Relaxed structures: R-3m PtCoO2(11-20) on P63mc GaN(10-10)

3 cells of PtCoO2(11-20) on 5 of GaN(10-10), with [1-10-1] along [1-21-3]; the film is strained by −1.2% and −3.9% in the plane and +2.3% along its normal. The learned potential PET-MAD placed the film on the substrate, for up to three pairs of terminations. DFT then relaxed up to 6 Å on each side of the interface, with the rest of the substrate held and the rest of the film rigid, and the same atoms of each slab alone.

The interface (27 Co, 70 Ga, 70 N, 54 O and 27 Pt atoms), relaxed in r2SCAN+rVV10:
248
Lattice="3.1824 5.1828 0 -12.7295 5.1828 0 0 0 44.8" pbc="T T F"
N -6.364 3.224 7.035
N -3.182 3.224 7.035
N 0 3.224 7.035
N -9.547 8.407 7.035
N -6.364 8.407 7.035
Ga -9.548 5.015 7.299
Ga -6.366 5.015 7.299
Ga -3.184 5.015 7.299
Ga -0.001 5.015 7.299
Ga -9.548 10.198 7.299
Ga -4.772 2.605 7.839
Ga -1.59 2.605 7.839
Ga 1.593 2.605 7.839
Ga -7.954 7.788 7.839
Ga -4.772 7.788 7.839
N -1.592 0.658 7.913
N -11.139 5.841 7.913
N -7.957 5.841 7.913
N -4.774 5.841 7.913
N -1.592 5.841 7.913
N -4.773 3.223 9.76
N -1.59 3.223 9.76
N 1.592 3.223 9.76
Ga -11.139 5.163 9.814
Ga -7.957 5.163 9.814
Ga -4.775 5.163 9.814
Ga -1.592 5.163 9.814
Ga 1.59 5.163 9.814
N -7.955 8.406 9.76
N -4.773 8.406 9.76
N -0.002 0.646 10.677
Ga -6.364 2.606 10.667
Ga -3.181 2.606 10.667
Ga 0.001 2.605 10.667
N -9.549 5.829 10.677
N -6.367 5.829 10.677
N -3.184 5.829 10.677
N -0.002 5.829 10.677
Ga -9.546 7.788 10.667
Ga -6.364 7.788 10.667
Ga 0 0 12.516
N -6.365 3.23 12.516
N -3.182 3.23 12.516
N 0 3.23 12.516
Ga -9.547 5.183 12.516
Ga -6.365 5.183 12.516
Ga -3.182 5.182 12.516
Ga 0 5.183 12.516
N -9.547 8.413 12.516
N -6.365 8.413 12.516
Ga -4.774 2.591 13.435
Ga -1.591 2.591 13.435
Ga 1.591 2.591 13.435
N -11.138 5.822 13.435
N -7.956 5.822 13.435
N -4.774 5.822 13.435
N -1.591 5.822 13.435
N 1.591 5.822 13.435
Ga -7.956 7.774 13.435
Ga -4.774 7.774 13.435
N -4.774 3.23 15.272
N -1.591 3.23 15.272
N 1.591 3.23 15.272
Ga -11.138 5.183 15.272
Ga -7.956 5.183 15.272
Ga -4.774 5.183 15.272
Ga -1.591 5.183 15.272
Ga 1.591 5.183 15.272
N -7.956 8.413 15.272
N -4.774 8.413 15.272
N 0 0.639 16.191
Ga -6.365 2.591 16.191
Ga -3.182 2.591 16.191
Ga 0 2.591 16.191
N -9.547 5.822 16.191
N -6.365 5.822 16.191
N -3.182 5.821 16.191
N 0 5.821 16.191
Ga -9.547 7.774 16.191
Ga -6.365 7.774 16.191
Ga 0 0 18.028
N -6.365 3.23 18.028
N -3.182 3.23 18.028
N 0 3.23 18.028
Ga -9.547 5.183 18.028
Ga -6.365 5.183 18.028
Ga -3.182 5.182 18.028
Ga 0 5.183 18.028
N -9.547 8.413 18.028
N -6.365 8.413 18.028
Ga -4.774 2.591 18.947
Ga -1.591 2.591 18.947
Ga 1.591 2.591 18.947
N -11.138 5.822 18.947
N -7.956 5.822 18.947
N -4.774 5.822 18.947
N -1.591 5.822 18.947
N 1.591 5.822 18.947
Ga -7.956 7.774 18.947
Ga -4.774 7.774 18.947
N -4.799 3.249 20.777
N -1.581 3.244 20.779
N 1.592 3.236 20.763
Ga -11.171 5.168 20.797
Ga -7.974 5.166 20.772
Ga -4.763 5.2 20.79
Ga -1.579 5.205 20.801
Ga 1.599 5.192 20.808
N -7.976 8.398 20.77
N -4.782 8.403 20.78
Ga -3.204 2.604 21.622
Ga -6.383 7.724 21.643
Ga -6.385 2.623 21.722
Ga 0.027 2.571 21.659
N -9.562 5.793 21.678
N -6.378 5.781 21.689
N 0.009 5.841 21.73
N -3.174 5.87 21.694
Ga -9.561 7.742 21.678
N -0.008 0.62 21.773
N -3.201 3.398 23.412
N -6.424 8.31 23.446
N 0.084 3.277 23.51
Ga -9.61 5.06 23.492
N -9.644 8.314 23.512
N -6.404 3.274 23.635
Ga -6.402 5.231 23.566
Ga 0.083 5.24 23.641
Ga -3.144 5.324 23.575
Ga 3.108 5.092 23.723
Ga -1.603 2.651 24.04
Ga -4.698 2.711 24.352
N -8.056 5.724 24.415
N -4.771 5.883 24.409
N -1.526 5.992 24.366
Ga -11.163 7.454 24.374
Ga -8.023 7.679 24.443
N -1.595 0.841 24.516
N -11.12 5.522 24.514
Ga -4.917 7.834 24.495
Co -7.919 9.289 26.134
O -6.025 8.668 26.172
Co -1.539 2.052 26.318
O -3.389 2.575 26.285
O -3.027 5.01 26.291
Co -4.754 5.666 26.269
O -6.48 6.304 26.322
Pt -7.862 4.948 26.375
O -9.666 9.667 26.375
O 0.246 1.783 26.459
Pt -1.629 6.354 26.451
Pt 1.679 3.146 26.603
Pt -6.344 3.077 27.716
O -1.423 3.337 27.721
Co -3.203 3.853 27.676
O -4.954 4.464 27.723
O -4.541 6.857 27.727
Co -6.287 7.481 27.668
O -8.048 8.036 27.655
Co 0.062 0.495 27.755
O -1.768 0.908 27.824
Pt -0.008 4.735 27.832
O -10.862 5.254 27.817
Pt -9.466 6.63 27.829
O -2.989 5.093 29.146
O -6.508 6.248 29.137
O 0.21 1.698 29.241
Co -1.587 2.175 29.19
O -3.371 2.689 29.187
Pt -7.898 4.845 29.158
Co -4.749 5.664 29.161
Pt -1.595 6.492 29.175
O -6.111 8.644 29.176
Co -7.886 9.164 29.159
O -9.681 9.636 29.223
Pt 1.629 3.072 29.306
Co 0.036 0.479 30.633
O -1.755 0.989 30.644
Pt -6.336 3.071 30.604
O -1.391 3.407 30.617
Co -3.169 3.923 30.606
O -4.941 4.463 30.61
Pt 0.007 4.799 30.645
O -10.904 5.15 30.641
Pt -9.483 6.524 30.647
O -4.548 6.864 30.609
Co -6.32 7.41 30.601
O -8.094 7.925 30.608
O 0.218 1.69 32.059
Co -1.559 2.208 32.058
O -3.338 2.726 32.058
Pt 1.621 3.074 32.06
Pt -7.926 4.801 32.06
O -2.964 5.145 32.059
Co -4.742 5.663 32.058
O -6.52 6.181 32.058
Pt -1.561 6.529 32.06
O -6.146 8.6 32.059
Co -7.924 9.118 32.058
O -9.703 9.636 32.058
Co 0.032 0.48 33.492
O -1.747 1.006 33.487
Pt -6.334 3.072 33.463
O -1.371 3.409 33.487
Co -3.151 3.935 33.492
O -4.929 4.461 33.487
Pt 0.031 4.8 33.463
O -10.919 5.137 33.487
Pt -9.516 6.527 33.463
O -4.554 6.864 33.487
Co -6.333 7.391 33.492
O -8.112 7.916 33.487
O 0.22 1.68 34.918
Co -1.559 2.208 34.92
O -3.337 2.733 34.916
Pt 1.622 3.071 34.87
Pt -7.925 4.798 34.87
O -2.963 5.135 34.918
Co -4.741 5.663 34.92
O -6.52 6.188 34.916
Pt -1.56 6.526 34.87
O -6.145 8.59 34.918
Co -7.923 9.118 34.92
O -9.702 9.643 34.916
Pt -6.334 3.071 36.35
Pt 0.031 4.799 36.35
Pt -9.516 6.526 36.35
Co 0.032 0.478 36.407
O -1.742 0.981 36.356
O -1.376 3.432 36.358
Co -3.15 3.933 36.407
O -4.924 4.436 36.356
O -10.923 5.159 36.358
O -4.558 6.887 36.358
Co -6.333 7.389 36.407
O -8.106 7.892 36.356
Pt 1.623 3.069 37.62
Pt -7.924 4.796 37.62
Pt -1.56 6.524 37.62
O 0.211 1.735 37.775
Co -1.559 2.204 37.751
O -3.331 2.672 37.773
O -2.972 5.191 37.775
Co -4.741 5.66 37.751
O -6.513 6.127 37.773
O -6.154 8.646 37.775
Co -7.924 9.115 37.751
O -9.696 9.582 37.773

The strained slab of R-3m PtCoO2(11-20) alone (27 Co, 54 O and 27 Pt atoms), relaxed in r2SCAN+rVV10:
108
Lattice="3.1824 5.1828 0 -12.7295 5.1828 0 0 0 25.6" pbc="T T F"
O 0.175 1.703 7.061
Co -1.591 2.179 7.123
O -3.357 2.654 7.061
O -3.008 5.158 7.061
Co -4.774 5.634 7.123
O -6.54 6.109 7.061
O -6.19 8.614 7.061
Co -7.956 9.089 7.123
O -9.722 9.564 7.061
Pt 1.591 3.042 7.233
Pt -7.956 4.77 7.233
Pt -1.591 6.497 7.233
Co 0 0.451 8.431
Co -3.183 3.906 8.431
Co -6.365 7.361 8.431
O -1.773 0.958 8.489
Pt -6.365 3.042 8.479
O -1.41 3.399 8.489
O -4.956 4.413 8.489
Pt 0 4.77 8.479
O -10.957 5.127 8.489
Pt -9.547 6.497 8.479
O -4.592 6.855 8.489
O -8.138 7.868 8.489
O 0.188 1.657 9.935
Co -1.591 2.179 9.929
O -3.37 2.7 9.934
O -2.995 5.112 9.935
Co -4.773 5.634 9.929
O -6.552 6.155 9.934
O -6.177 8.567 9.935
Co -7.956 9.089 9.929
O -9.735 9.61 9.934
Pt 1.591 3.042 9.981
Pt -7.956 4.77 9.981
Pt -1.591 6.497 9.981
Co 0 0.451 11.359
O -1.78 0.973 11.364
Pt -6.365 3.042 11.369
O -1.403 3.384 11.364
Co -3.182 3.906 11.359
O -4.962 4.428 11.364
Pt 0 4.77 11.369
O -10.95 5.111 11.364
Pt -9.548 6.498 11.369
O -4.585 6.839 11.364
Co -6.365 7.361 11.359
O -8.145 7.883 11.364
O 0.187 1.659 12.803
Co -1.591 2.178 12.803
O -3.369 2.696 12.802
Pt 1.59 3.043 12.804
Pt -7.957 4.771 12.804
O -2.995 5.114 12.803
Co -4.773 5.633 12.803
O -6.552 6.151 12.802
Pt -1.593 6.498 12.804
O -6.178 8.57 12.803
Co -7.955 9.088 12.803
O -9.734 9.606 12.802
Co 0.001 0.45 14.236
O -1.778 0.976 14.231
Pt -6.365 3.042 14.207
O -1.403 3.379 14.231
Co -3.182 3.905 14.236
O -4.961 4.431 14.231
Pt 0 4.769 14.207
O -10.95 5.106 14.231
Pt -9.548 6.497 14.207
O -4.585 6.834 14.231
Co -6.364 7.36 14.236
O -8.143 7.886 14.231
Pt 1.591 3.041 15.614
Pt -7.956 4.768 15.614
Pt -1.591 6.496 15.614
O 0.188 1.65 15.662
Co -1.59 2.178 15.664
O -3.369 2.703 15.66
O -2.994 5.105 15.662
Co -4.772 5.633 15.664
O -6.551 6.158 15.66
O -6.177 8.56 15.662
Co -7.955 9.088 15.664
O -9.733 9.613 15.66
O -1.773 0.951 17.1
Pt -6.365 3.041 17.094
O -1.407 3.401 17.102
O -4.955 4.406 17.1
Pt 0 4.769 17.094
O -10.954 5.129 17.102
Pt -9.547 6.496 17.094
O -4.59 6.857 17.102
O -8.138 7.862 17.1
Co 0.001 0.448 17.151
Co -3.182 3.903 17.151
Co -6.364 7.358 17.151
Pt 1.592 3.039 18.364
Pt -7.956 4.766 18.364
Pt -1.591 6.494 18.364
O 0.18 1.705 18.519
Co -1.59 2.174 18.495
O -3.362 2.642 18.517
O -3.003 5.16 18.519
Co -4.773 5.629 18.495
O -6.544 6.097 18.517
O -6.185 8.615 18.519
Co -7.955 9.085 18.495
O -9.727 9.552 18.517
